Relaxed structures from a DFT study of SiMe3(OH) adsorbed on hydroxylated monoclinic ZrO2(-111), with 4.5 bridging OH per nm²

They can include metastable forms and reference structures, such as a clean host or a free molecule. Learned potentials proposed many of the starting structures, and made any amorphous part.

A slab (C3H22O79SiZr36), relaxed in r2SCAN+rVV10 with the first 45 atoms held:
141
Lattice="11.9703 0 0 -4.9808 11.1149 0 0 0 31" pbc="T T F"
H 0.136 2.003 5.001
H 6.455 5.707 5.001
H 0.808 9.414 5
H 7.439 2.711 5.131
H 1.79 6.416 5.131
H -3.862 10.115 5.135
O -0.314 2.757 5.399
O 6.005 6.461 5.4
O 0.357 10.167 5.4
O 7.946 3.331 5.665
O 2.297 7.037 5.664
O -3.355 10.739 5.665
O 10.665 0.424 6.316
O 5.014 4.129 6.315
O -0.636 7.834 6.316
O 4.149 0.677 6.63
O 8.146 0.699 6.563
Zr 9.684 2.355 6.648
O -1.501 4.382 6.631
O 2.496 4.404 6.561
Zr 4.033 6.059 6.648
O -3.155 8.109 6.562
O 4.819 8.087 6.63
Zr -1.617 9.764 6.647
Zr 3.741 2.632 7.046
Zr -1.91 6.337 7.046
Zr 4.411 10.042 7.046
Zr 6.226 0.108 7.101
Zr 0.575 3.813 7.1
Zr 6.894 7.518 7.101
O 1.75 2.014 7.175
O 8.07 5.719 7.178
O 2.42 9.424 7.178
Zr 0.501 0.4 7.405
Zr 6.821 4.106 7.405
Zr 1.17 7.811 7.405
O 5.89 2.14 7.743
O 0.24 5.845 7.743
O 6.559 9.55 7.743
O -0.659 2.231 8.026
O 5.661 5.936 8.027
O 0.011 9.641 8.027
O 8.57 3.07 8.241
O 2.919 6.775 8.241
O -2.731 10.48 8.24
O 3.798 3.018 8.982
O -1.859 6.703 8.992
O 4.47 10.432 8.989
O 6.683 0.189 9.311
O 1.03 3.904 9.312
O 7.356 7.597 9.325
O 0.24 0.31 9.543
O 6.567 4.024 9.544
O 0.911 7.723 9.545
Zr 5.562 2.031 9.846
Zr -0.092 5.733 9.845
Zr 6.226 9.443 9.853
O 4.25 0.461 10.025
O -1.407 4.166 10.047
O 4.917 7.879 10.014
Zr -0.269 2.334 10.152
Zr 6.04 6.04 10.175
Zr 0.389 9.745 10.164
Zr 8.616 3.54 10.283
Zr 2.97 7.267 10.255
Zr -2.679 10.958 10.253
O 9.753 1.73 10.441
O 4.092 5.442 10.412
O -1.567 9.126 10.404
Zr 8.421 0.166 10.583
Zr 2.782 3.868 10.58
Zr -2.88 7.562 10.592
O 1.799 1.868 10.853
O 8.102 5.553 10.916
O 2.454 9.294 10.877
O 7.3 1.992 11.087
O 1.655 5.705 11.109
O -4.005 9.401 11.118
O 4.545 2.912 11.428
O -1.111 6.595 11.442
O 5.213 10.311 11.454
O -0.172 2.829 12.166
O 6.099 6.547 12.195
O 0.434 10.183 12.187
O 3.333 7.385 12.39
O -2.318 11.055 12.387
O 8.965 3.63 12.518
O 8.1 0.063 12.692
O 2.452 3.747 12.679
O -3.217 7.452 12.695
Zr 1.558 1.763 13.005
Zr 2.186 9.188 13.021
Zr 7.827 5.476 13.054
O 0.263 0.179 13.281
O 6.579 3.87 13.319
Zr 2.138 5.797 13.315
O 0.941 7.585 13.305
Zr -3.549 9.49 13.328
Zr 7.716 2.037 13.397
Zr 4.579 3.258 13.382
Zr -1.065 6.971 13.379
Zr 5.255 10.718 13.395
O 5.749 1.429 13.683
Zr -1.219 3.595 13.733
O 4.188 5.251 13.726
O 0.182 5.202 13.778
Zr 4.967 7.277 13.776
O -1.476 8.914 13.794
Zr -0.684 10.945 13.765
O 9.809 1.576 13.909
O 6.498 8.92 13.877
O 3.313 1.74 14.11
O 3.99 9.2 14.113
O -2.344 5.469 14.152
O 0.501 2.607 14.684
O 6.681 6.293 14.779
O 1.072 9.996 14.758
O 3.041 6.85 15.028
O -2.635 10.538 15.037
H 7.189 6.926 15.297
H 1.597 10.607 15.286
H 1.932 0.199 15.429
H 2.587 7.599 15.431
H 0.254 2.126 15.477
O 7.753 2.332 15.474
H 5.352 4.322 15.728
H 9.202 2.866 15.823
H 4.444 2.758 15.896
O 10.083 3.368 15.91
H 9.836 4.242 16.237
C 5.175 3.437 16.349
Si 6.779 2.573 16.773
H 5.67 0.343 17.024
H 4.693 3.809 17.258
C 6.388 0.938 17.596
H 7.868 4.661 17.553
H 7.287 0.335 17.74
C 7.683 3.674 17.99
H 8.64 3.253 18.309
H 5.941 1.102 18.58
H 7.076 3.832 18.885

A slab (C3H22O79SiZr36), relaxed in r2SCAN+rVV10 with the first 45 atoms held:
141
Lattice="11.9703 0 0 -4.9808 11.1149 0 0 0 31" pbc="T T F"
H 0.136 2.003 5.001
H 6.455 5.707 5.001
H 0.808 9.414 5
H 7.439 2.711 5.131
H 1.79 6.416 5.131
H -3.862 10.115 5.135
O -0.314 2.757 5.399
O 6.005 6.461 5.4
O 0.357 10.167 5.4
O 7.946 3.331 5.665
O 2.297 7.037 5.664
O -3.355 10.739 5.665
O 10.665 0.424 6.316
O 5.014 4.129 6.315
O -0.636 7.834 6.316
O 4.149 0.677 6.63
O 8.146 0.699 6.563
Zr 9.684 2.355 6.648
O -1.501 4.382 6.631
O 2.496 4.404 6.561
Zr 4.033 6.059 6.648
O -3.155 8.109 6.562
O 4.819 8.087 6.63
Zr -1.617 9.764 6.647
Zr 3.741 2.632 7.046
Zr -1.91 6.337 7.046
Zr 4.411 10.042 7.046
Zr 6.226 0.108 7.101
Zr 0.575 3.813 7.1
Zr 6.894 7.518 7.101
O 1.75 2.014 7.175
O 8.07 5.719 7.178
O 2.42 9.424 7.178
Zr 0.501 0.4 7.405
Zr 6.821 4.106 7.405
Zr 1.17 7.811 7.405
O 5.89 2.14 7.743
O 0.24 5.845 7.743
O 6.559 9.55 7.743
O -0.659 2.231 8.026
O 5.661 5.936 8.027
O 0.011 9.641 8.027
O 8.57 3.07 8.241
O 2.919 6.775 8.241
O -2.731 10.48 8.24
O 3.8 3.014 8.982
O -1.862 6.702 8.99
O 4.471 10.422 8.988
O 6.686 0.192 9.312
O 1.025 3.904 9.317
O 7.355 7.599 9.324
O 0.238 0.313 9.546
O 6.569 4.021 9.545
O 0.908 7.723 9.542
Zr 5.559 2.03 9.837
Zr -0.093 5.739 9.847
Zr 6.232 9.441 9.853
O 4.251 0.463 10.019
O 4.917 7.877 10.017
O -1.405 4.167 10.058
Zr -0.272 2.336 10.182
Zr 6.037 6.042 10.174
Zr 0.384 9.745 10.167
Zr 8.625 3.548 10.279
Zr 2.969 7.262 10.256
Zr -2.683 10.966 10.255
O 9.74 1.727 10.437
O 4.092 5.436 10.41
O -1.567 9.135 10.404
Zr 8.427 0.149 10.569
Zr 2.774 3.867 10.575
Zr -2.878 7.57 10.591
O 1.801 1.872 10.853
O 8.098 5.559 10.91
O 2.448 9.28 10.877
O 7.298 1.992 11.105
O 1.654 5.705 11.105
O -4.004 9.409 11.113
O 4.559 2.909 11.424
O -1.11 6.615 11.435
O 5.213 10.306 11.452
O -0.192 2.782 12.2
O 6.079 6.53 12.202
O 0.434 10.205 12.191
O 3.336 7.364 12.395
O -2.321 11.065 12.392
O 8.958 3.628 12.507
O 8.089 0.038 12.665
O 2.458 3.749 12.665
O -3.228 7.468 12.684
Zr 1.547 1.765 13.015
Zr 7.824 5.48 13.044
Zr 2.182 9.177 13.022
O 0.25 0.171 13.283
Zr 7.73 2.026 13.29
Zr 2.13 5.787 13.317
O 0.936 7.583 13.291
Zr -3.556 9.496 13.329
Zr 4.584 3.254 13.367
O 6.583 3.868 13.369
Zr -1.071 6.978 13.379
Zr 5.247 10.707 13.397
O 5.793 1.448 13.76
Zr -1.24 3.613 13.831
O 0.176 5.201 13.756
O 4.181 5.224 13.791
Zr 4.962 7.259 13.793
O -1.481 8.927 13.79
Zr -0.685 10.948 13.779
O 9.726 1.548 13.931
O 6.489 8.91 13.877
O 3.336 1.752 14.113
O -2.359 5.49 14.089
O 3.983 9.191 14.111
O 0.541 2.607 14.683
O 6.692 6.293 14.785
O 1.063 9.986 14.762
O 3.002 6.851 15.03
O -2.643 10.55 15.034
H 7.202 6.945 15.277
H 1.578 10.605 15.29
H 1.915 0.201 15.435
H 2.54 7.599 15.425
O 7.874 2.567 15.499
H 0.358 2.287 15.569
H 8.815 2.871 15.753
H 7.27 3.264 15.783
O 10.238 3.507 15.87
H 0.073 6.068 16.201
H -1.548 6.81 16.282
C -0.836 6.162 16.803
Si -1.581 4.481 17.182
H 8.023 5.228 17.191
H -0.562 6.673 17.73
C 8.685 4.741 17.914
H 0.542 3.515 18.014
H 8.225 3.796 18.214
C -0.469 3.625 18.417
H -0.844 2.628 18.659
H 8.726 5.38 18.8
H -0.387 4.187 19.35

A slab (C3H22O79SiZr36), relaxed in r2SCAN+rVV10 with the first 45 atoms held:
141
Lattice="11.9703 0 0 -4.9808 11.1149 0 0 0 31" pbc="T T F"
H 0.136 2.003 5.001
H 6.455 5.707 5.001
H 0.808 9.414 5
H 7.439 2.711 5.131
H 1.79 6.416 5.131
H -3.862 10.115 5.135
O -0.314 2.757 5.399
O 6.005 6.461 5.4
O 0.357 10.167 5.4
O 7.946 3.331 5.665
O 2.297 7.037 5.664
O -3.355 10.739 5.665
O 10.665 0.424 6.316
O 5.014 4.129 6.315
O -0.636 7.834 6.316
O 4.149 0.677 6.63
O 8.146 0.699 6.563
Zr 9.684 2.355 6.648
O -1.501 4.382 6.631
O 2.496 4.404 6.561
Zr 4.033 6.059 6.648
O -3.155 8.109 6.562
O 4.819 8.087 6.63
Zr -1.617 9.764 6.647
Zr 3.741 2.632 7.046
Zr -1.91 6.337 7.046
Zr 4.411 10.042 7.046
Zr 6.226 0.108 7.101
Zr 0.575 3.813 7.1
Zr 6.894 7.518 7.101
O 1.75 2.014 7.175
O 8.07 5.719 7.178
O 2.42 9.424 7.178
Zr 0.501 0.4 7.405
Zr 6.821 4.106 7.405
Zr 1.17 7.811 7.405
O 5.89 2.14 7.743
O 0.24 5.845 7.743
O 6.559 9.55 7.743
O -0.659 2.231 8.026
O 5.661 5.936 8.027
O 0.011 9.641 8.027
O 8.57 3.07 8.241
O 2.919 6.775 8.241
O -2.731 10.48 8.24
O 3.801 3.016 8.991
O -1.849 6.728 8.976
O 4.462 10.412 8.993
O 6.687 0.192 9.326
O 1.036 3.893 9.311
O 7.345 7.612 9.313
O 0.241 0.316 9.543
O 6.558 4.015 9.545
O 0.916 7.728 9.546
Zr -0.087 5.733 9.835
Zr 6.226 9.444 9.847
Zr 5.559 2.034 9.856
O 4.247 0.468 10.011
O -1.401 4.165 10.011
O 4.914 7.872 10.042
Zr -0.282 2.337 10.168
Zr 6.042 6.042 10.166
Zr 0.391 9.749 10.177
Zr 8.622 3.549 10.251
Zr 2.969 7.254 10.28
Zr -2.679 10.973 10.256
O 9.738 1.718 10.407
O 4.095 5.433 10.435
O -1.557 9.144 10.419
Zr 8.423 0.155 10.596
Zr 2.776 3.861 10.582
Zr -2.877 7.578 10.564
O 8.115 5.578 10.844
O 1.781 1.878 10.882
O 2.452 9.27 10.905
O 7.301 1.993 11.119
O 1.65 5.696 11.088
O -3.997 9.415 11.106
O -1.124 6.591 11.408
O 5.214 10.3 11.45
O 4.542 2.895 11.461
O -0.233 2.798 12.193
O 6.125 6.518 12.19
O 0.444 10.261 12.198
O 8.998 3.651 12.385
O -2.305 11.083 12.394
O 3.328 7.348 12.488
O 8.089 0.045 12.698
O 2.442 3.758 12.687
O -3.197 7.463 12.662
Zr 1.52 1.78 13.025
Zr 7.881 5.469 12.983
Zr 2.19 9.181 13.043
O 0.908 7.591 13.224
O 0.27 0.176 13.284
Zr 7.752 2.085 13.331
O 6.579 3.893 13.256
Zr 2.076 5.764 13.324
Zr -1.072 6.966 13.343
Zr -3.508 9.506 13.314
Zr 4.586 3.307 13.407
Zr 5.261 10.673 13.391
O 0.12 5.167 13.746
O 9.827 1.507 13.805
Zr -1.353 3.547 13.778
Zr 5.088 7.288 13.803
O -1.469 8.935 13.784
O 6.53 8.9 13.846
Zr -0.673 10.976 13.787
O 5.832 1.508 13.874
O 4.122 5.284 13.874
O 3.323 1.786 14.116
O -2.334 5.474 14.117
O 3.992 9.155 14.118
O 6.865 6.267 14.701
O 0.397 2.588 14.765
O 1.041 9.969 14.771
O 8.648 3.153 15.024
O -2.63 10.565 15.03
H 0.91 3.217 15.284
O 2.247 6.453 15.339
H 7.379 6.859 15.257
H 1.56 10.546 15.341
H 1.896 0.202 15.425
H 8.211 3.924 15.401
H 1.561 7.061 15.63
H 5.872 4.145 15.822
H 3.492 6.829 15.786
O 4.539 7.03 15.957
H 4.19 3.885 16.379
C 5.182 4.25 16.664
Si 5.092 6.044 17.191
H 7.59 6.129 17.312
H 5.543 3.615 17.478
H 6.872 7.732 17.553
C 6.757 6.666 17.77
H 2.845 5.917 18.213
C 3.839 6.209 18.562
H 6.852 6.548 18.852
H 3.778 7.239 18.92
H 4.095 5.573 19.413

A slab (C3H22O79SiZr36), relaxed in r2SCAN+rVV10 with the first 45 atoms held:
141
Lattice="11.9703 0 0 -4.9808 11.1149 0 0 0 31" pbc="T T F"
H 0.136 2.003 5.001
H 6.455 5.707 5.001
H 0.808 9.414 5
H 7.439 2.711 5.131
H 1.79 6.416 5.131
H -3.862 10.115 5.135
O -0.314 2.757 5.399
O 6.005 6.461 5.4
O 0.357 10.167 5.4
O 7.946 3.331 5.665
O 2.297 7.037 5.664
O -3.355 10.739 5.665
O 10.665 0.424 6.316
O 5.014 4.129 6.315
O -0.636 7.834 6.316
O 4.149 0.677 6.63
O 8.146 0.699 6.563
Zr 9.684 2.355 6.648
O -1.501 4.382 6.631
O 2.496 4.404 6.561
Zr 4.033 6.059 6.648
O -3.155 8.109 6.562
O 4.819 8.087 6.63
Zr -1.617 9.764 6.647
Zr 3.741 2.632 7.046
Zr -1.91 6.337 7.046
Zr 4.411 10.042 7.046
Zr 6.226 0.108 7.101
Zr 0.575 3.813 7.1
Zr 6.894 7.518 7.101
O 1.75 2.014 7.175
O 8.07 5.719 7.178
O 2.42 9.424 7.178
Zr 0.501 0.4 7.405
Zr 6.821 4.106 7.405
Zr 1.17 7.811 7.405
O 5.89 2.14 7.743
O 0.24 5.845 7.743
O 6.559 9.55 7.743
O -0.659 2.231 8.026
O 5.661 5.936 8.027
O 0.011 9.641 8.027
O 8.57 3.07 8.241
O 2.919 6.775 8.241
O -2.731 10.48 8.24
O 3.799 3.019 8.978
O -1.86 6.703 8.992
O 4.47 10.428 8.988
O 6.684 0.186 9.309
O 1.025 3.905 9.312
O 7.356 7.597 9.326
O 0.239 0.312 9.544
O 6.568 4.025 9.544
O 0.91 7.724 9.544
Zr 5.564 2.028 9.836
Zr -0.093 5.737 9.844
Zr 6.229 9.443 9.853
O 4.251 0.462 10.02
O 4.918 7.877 10.014
O -1.406 4.165 10.05
Zr -0.275 2.336 10.166
Zr 6.04 6.042 10.176
Zr 0.387 9.745 10.169
Zr 8.618 3.543 10.283
Zr 2.97 7.267 10.257
Zr -2.679 10.961 10.253
O 9.748 1.727 10.441
O 4.091 5.441 10.414
O -1.565 9.128 10.405
Zr 8.423 0.158 10.577
Zr 2.774 3.873 10.568
Zr -2.879 7.564 10.594
O 1.796 1.874 10.851
O 8.1 5.556 10.918
O 2.451 9.288 10.882
O 7.297 1.99 11.083
O 1.652 5.707 11.107
O -4 9.404 11.112
O 4.545 2.912 11.412
O -1.103 6.601 11.442
O 5.208 10.303 11.451
O -0.189 2.821 12.19
O 6.089 6.535 12.204
O 0.433 10.191 12.194
O 3.342 7.374 12.395
O -2.298 11.065 12.387
O 8.961 3.626 12.511
O 8.098 0.051 12.684
O 2.455 3.756 12.665
O -3.215 7.461 12.693
Zr 1.559 1.767 13
Zr 2.188 9.187 13.025
Zr 7.831 5.474 13.056
O 0.258 0.184 13.223
O 6.58 3.869 13.346
Zr 2.142 5.796 13.316
O 0.942 7.584 13.29
Zr -3.552 9.496 13.327
Zr 7.729 2.031 13.354
Zr 4.582 3.257 13.351
Zr -1.058 6.976 13.38
Zr 5.259 10.717 13.393
O 5.748 1.443 13.7
Zr -1.233 3.577 13.791
O 4.181 5.231 13.787
Zr 4.971 7.27 13.792
O -1.476 8.916 13.816
Zr -0.687 10.956 13.777
O 9.797 1.576 13.886
O 0.207 5.197 13.854
O 6.499 8.928 13.874
O 3.312 1.777 14.131
O -2.324 5.464 14.098
O 3.994 9.194 14.11
O 0.509 2.541 14.709
O 6.695 6.299 14.777
O 1.075 10.009 14.763
O 3.019 6.86 15.034
O -2.675 10.565 15.019
H 7.211 6.896 15.33
H 1.597 10.642 15.269
H 1.851 0.209 15.4
O 7.846 2.351 15.441
H 0.989 3.063 15.358
H 2.564 7.614 15.427
H 7.089 2.795 15.833
H 9.111 2.918 15.826
O 10.044 3.401 15.927
H 0.394 5.268 16.463
H -2.501 6.493 16.61
H 8.13 5.483 17.156
Si -1.699 4.263 17.336
C 0.097 4.754 17.382
C 9.165 5.765 17.366
H 0.744 3.881 17.513
H 0.297 5.43 18.216
H -2.781 6.255 18.343
H 10.462 2.234 18.737
H 8.795 2.806 18.683
C 9.837 3.13 18.749
H 9.97 3.622 19.715

A slab (C3H22O79SiZr36), relaxed in r2SCAN+rVV10 with the first 45 atoms held:
141
Lattice="11.9703 0 0 -4.9808 11.1149 0 0 0 31" pbc="T T F"
H 0.136 2.003 5.001
H 6.455 5.707 5.001
H 0.808 9.414 5
H 7.439 2.711 5.131
H 1.79 6.416 5.131
H -3.862 10.115 5.135
O -0.314 2.757 5.399
O 6.005 6.461 5.4
O 0.357 10.167 5.4
O 7.946 3.331 5.665
O 2.297 7.037 5.664
O -3.355 10.739 5.665
O 10.665 0.424 6.316
O 5.014 4.129 6.315
O -0.636 7.834 6.316
O 4.149 0.677 6.63
O 8.146 0.699 6.563
Zr 9.684 2.355 6.648
O -1.501 4.382 6.631
O 2.496 4.404 6.561
Zr 4.033 6.059 6.648
O -3.155 8.109 6.562
O 4.819 8.087 6.63
Zr -1.617 9.764 6.647
Zr 3.741 2.632 7.046
Zr -1.91 6.337 7.046
Zr 4.411 10.042 7.046
Zr 6.226 0.108 7.101
Zr 0.575 3.813 7.1
Zr 6.894 7.518 7.101
O 1.75 2.014 7.175
O 8.07 5.719 7.178
O 2.42 9.424 7.178
Zr 0.501 0.4 7.405
Zr 6.821 4.106 7.405
Zr 1.17 7.811 7.405
O 5.89 2.14 7.743
O 0.24 5.845 7.743
O 6.559 9.55 7.743
O -0.659 2.231 8.026
O 5.661 5.936 8.027
O 0.011 9.641 8.027
O 8.57 3.07 8.241
O 2.919 6.775 8.241
O -2.731 10.48 8.24
O 3.796 3.014 8.988
O -1.851 6.718 8.99
O 4.466 10.421 8.987
O 6.684 0.194 9.315
O 1.034 3.901 9.318
O 7.357 7.607 9.319
O 0.242 0.314 9.545
O 6.561 4.02 9.546
O 0.911 7.725 9.546
Zr 5.561 2.031 9.844
Zr 6.23 9.44 9.844
Zr -0.09 5.737 9.85
O 4.243 0.464 10.011
O -1.405 4.17 10.014
O 4.917 7.874 10.012
Zr -0.284 2.34 10.166
Zr 6.039 6.045 10.173
Zr 0.388 9.748 10.165
Zr 8.617 3.559 10.264
Zr 2.97 7.261 10.263
Zr -2.681 10.966 10.261
O 9.74 1.727 10.416
O 4.093 5.43 10.42
O -1.558 9.138 10.422
Zr 8.424 0.161 10.583
Zr 2.774 3.865 10.586
Zr -2.871 7.564 10.588
O 1.775 1.875 10.883
O 8.097 5.581 10.888
O 2.449 9.283 10.883
O 7.299 1.993 11.108
O 1.654 5.701 11.11
O -3.998 9.403 11.117
O 4.538 2.878 11.442
O 5.212 10.302 11.435
O -1.105 6.59 11.453
O -0.229 2.83 12.193
O 6.089 6.535 12.195
O 0.461 10.27 12.184
O 8.989 3.653 12.394
O 3.348 7.369 12.398
O -2.323 11.075 12.405
O 8.098 0.048 12.689
O 2.446 3.755 12.69
O -3.201 7.456 12.688
Zr 1.52 1.781 13.023
Zr 7.838 5.489 13.037
Zr 2.203 9.186 13.024
O 0.272 0.175 13.289
Zr 7.765 2.084 13.324
O 6.583 3.883 13.258
Zr 2.117 5.794 13.327
O 0.935 7.593 13.254
Zr -3.546 9.475 13.313
Zr 4.596 3.263 13.38
Zr -1.056 6.977 13.4
Zr 5.265 10.67 13.376
O -1.45 8.962 13.747
O 9.838 1.52 13.801
Zr -1.353 3.538 13.777
O 4.191 5.22 13.804
Zr 4.983 7.247 13.797
O 6.489 8.903 13.809
Zr -0.667 10.963 13.756
O 5.84 1.492 13.864
O 0.197 5.19 13.852
O 3.318 1.756 14.116
O -2.319 5.453 14.105
O 3.988 9.177 14.127
O 0.391 2.571 14.767
O 6.739 6.311 14.757
O 1.052 9.974 14.766
O 8.62 3.132 15.032
O 2.987 6.84 15.034
O -2.661 10.528 15.09
H 7.298 6.953 15.232
H 0.902 3.221 15.262
H 1.565 10.605 15.283
H 8.131 3.868 15.42
H 2.524 7.585 15.436
H 1.853 0.168 15.469
H -3 9.04 15.845
H -0.381 6.37 15.934
O -3.224 8.084 15.988
H -0.152 8.14 16.072
C -0.508 7.241 16.588
H 9.144 5.071 16.809
Si -2.27 7.433 17.193
H 0.172 7.069 17.429
C 8.98 5.777 17.626
H 7.906 5.839 17.814
H -1.901 9.587 18.353
H 9.455 5.364 18.519
C -2.293 8.608 18.642
H -3.308 8.753 19.016
H -1.68 8.239 19.468

A slab (C3H22O79SiZr36), relaxed in r2SCAN+rVV10 with the first 45 atoms held:
141
Lattice="11.9703 0 0 -4.9808 11.1149 0 0 0 31" pbc="T T F"
H 0.136 2.003 5.001
H 6.455 5.707 5.001
H 0.808 9.414 5
H 7.439 2.711 5.131
H 1.79 6.416 5.131
H -3.862 10.115 5.135
O -0.314 2.757 5.399
O 6.005 6.461 5.4
O 0.357 10.167 5.4
O 7.946 3.331 5.665
O 2.297 7.037 5.664
O -3.355 10.739 5.665
O 10.665 0.424 6.316
O 5.014 4.129 6.315
O -0.636 7.834 6.316
O 4.149 0.677 6.63
O 8.146 0.699 6.563
Zr 9.684 2.355 6.648
O -1.501 4.382 6.631
O 2.496 4.404 6.561
Zr 4.033 6.059 6.648
O -3.155 8.109 6.562
O 4.819 8.087 6.63
Zr -1.617 9.764 6.647
Zr 3.741 2.632 7.046
Zr -1.91 6.337 7.046
Zr 4.411 10.042 7.046
Zr 6.226 0.108 7.101
Zr 0.575 3.813 7.1
Zr 6.894 7.518 7.101
O 1.75 2.014 7.175
O 8.07 5.719 7.178
O 2.42 9.424 7.178
Zr 0.501 0.4 7.405
Zr 6.821 4.106 7.405
Zr 1.17 7.811 7.405
O 5.89 2.14 7.743
O 0.24 5.845 7.743
O 6.559 9.55 7.743
O -0.659 2.231 8.026
O 5.661 5.936 8.027
O 0.011 9.641 8.027
O 8.57 3.07 8.241
O 2.919 6.775 8.241
O -2.731 10.48 8.24
O 3.8 3.021 8.98
O -1.859 6.701 8.993
O 4.469 10.434 8.989
O 6.683 0.19 9.31
O 1.028 3.905 9.312
O 7.356 7.596 9.324
O 0.239 0.31 9.543
O 6.568 4.025 9.544
O 0.911 7.724 9.545
Zr 5.563 2.031 9.845
Zr -0.093 5.734 9.846
Zr 6.224 9.444 9.854
O 4.25 0.461 10.021
O -1.406 4.164 10.049
O 4.917 7.879 10.009
Zr -0.27 2.333 10.152
Zr 6.04 6.041 10.174
Zr 0.388 9.746 10.165
Zr 8.616 3.539 10.286
Zr 2.97 7.27 10.254
Zr -2.678 10.956 10.251
O 9.753 1.729 10.441
O 4.091 5.445 10.413
O -1.565 9.123 10.403
Zr 8.421 0.166 10.583
Zr 2.782 3.87 10.576
Zr -2.879 7.561 10.593
O 1.802 1.869 10.846
O 8.102 5.553 10.917
O 2.451 9.296 10.878
O 7.299 1.993 11.087
O 1.654 5.706 11.11
O -4.002 9.398 11.11
O 4.544 2.914 11.425
O -1.108 6.589 11.45
O 5.202 10.302 11.454
O -0.179 2.82 12.17
O 6.099 6.551 12.195
O 0.431 10.185 12.189
O 3.335 7.389 12.388
O -2.303 11.054 12.381
O 8.964 3.631 12.52
O 8.1 0.067 12.696
O 2.45 3.75 12.676
O -3.214 7.455 12.696
Zr 1.562 1.758 12.992
Zr 2.187 9.192 13.021
Zr 7.829 5.479 13.052
O 0.254 0.18 13.208
O 6.58 3.873 13.326
Zr 2.14 5.801 13.308
O 0.94 7.583 13.292
Zr -3.557 9.493 13.323
Zr 7.713 2.039 13.404
Zr 4.579 3.261 13.377
Zr -1.061 6.975 13.388
Zr 5.256 10.726 13.395
O 5.739 1.431 13.675
Zr -1.218 3.577 13.744
O 4.184 5.254 13.728
O 0.199 5.196 13.839
Zr 4.966 7.281 13.776
O -1.478 8.915 13.812
Zr -0.689 10.947 13.766
O 9.808 1.587 13.907
O 6.496 8.93 13.878
O 3.304 1.755 14.118
O -2.339 5.469 14.145
O 3.99 9.202 14.112
O 0.488 2.525 14.693
O 6.684 6.301 14.777
O 1.07 9.994 14.754
O 3.035 6.852 15.027
O -2.687 10.555 15.017
H 7.189 6.938 15.295
H 1.593 10.598 15.293
H 1.836 0.197 15.399
H 0.936 3.014 15.387
H 2.581 7.601 15.431
O 7.739 2.304 15.477
H 5.378 4.322 15.743
H 4.437 2.776 15.896
H 9.223 2.883 15.853
O 10.05 3.457 15.917
H 9.71 4.341 16.108
C 5.18 3.438 16.358
Si 6.762 2.528 16.776
H 5.575 0.33 16.974
H 4.705 3.811 17.27
C 6.32 0.882 17.552
H 7.198 0.242 17.671
H 7.854 4.579 17.654
C 7.673 3.57 18.038
H 8.633 3.138 18.327
H 5.891 1.034 18.546
H 7.07 3.679 18.943
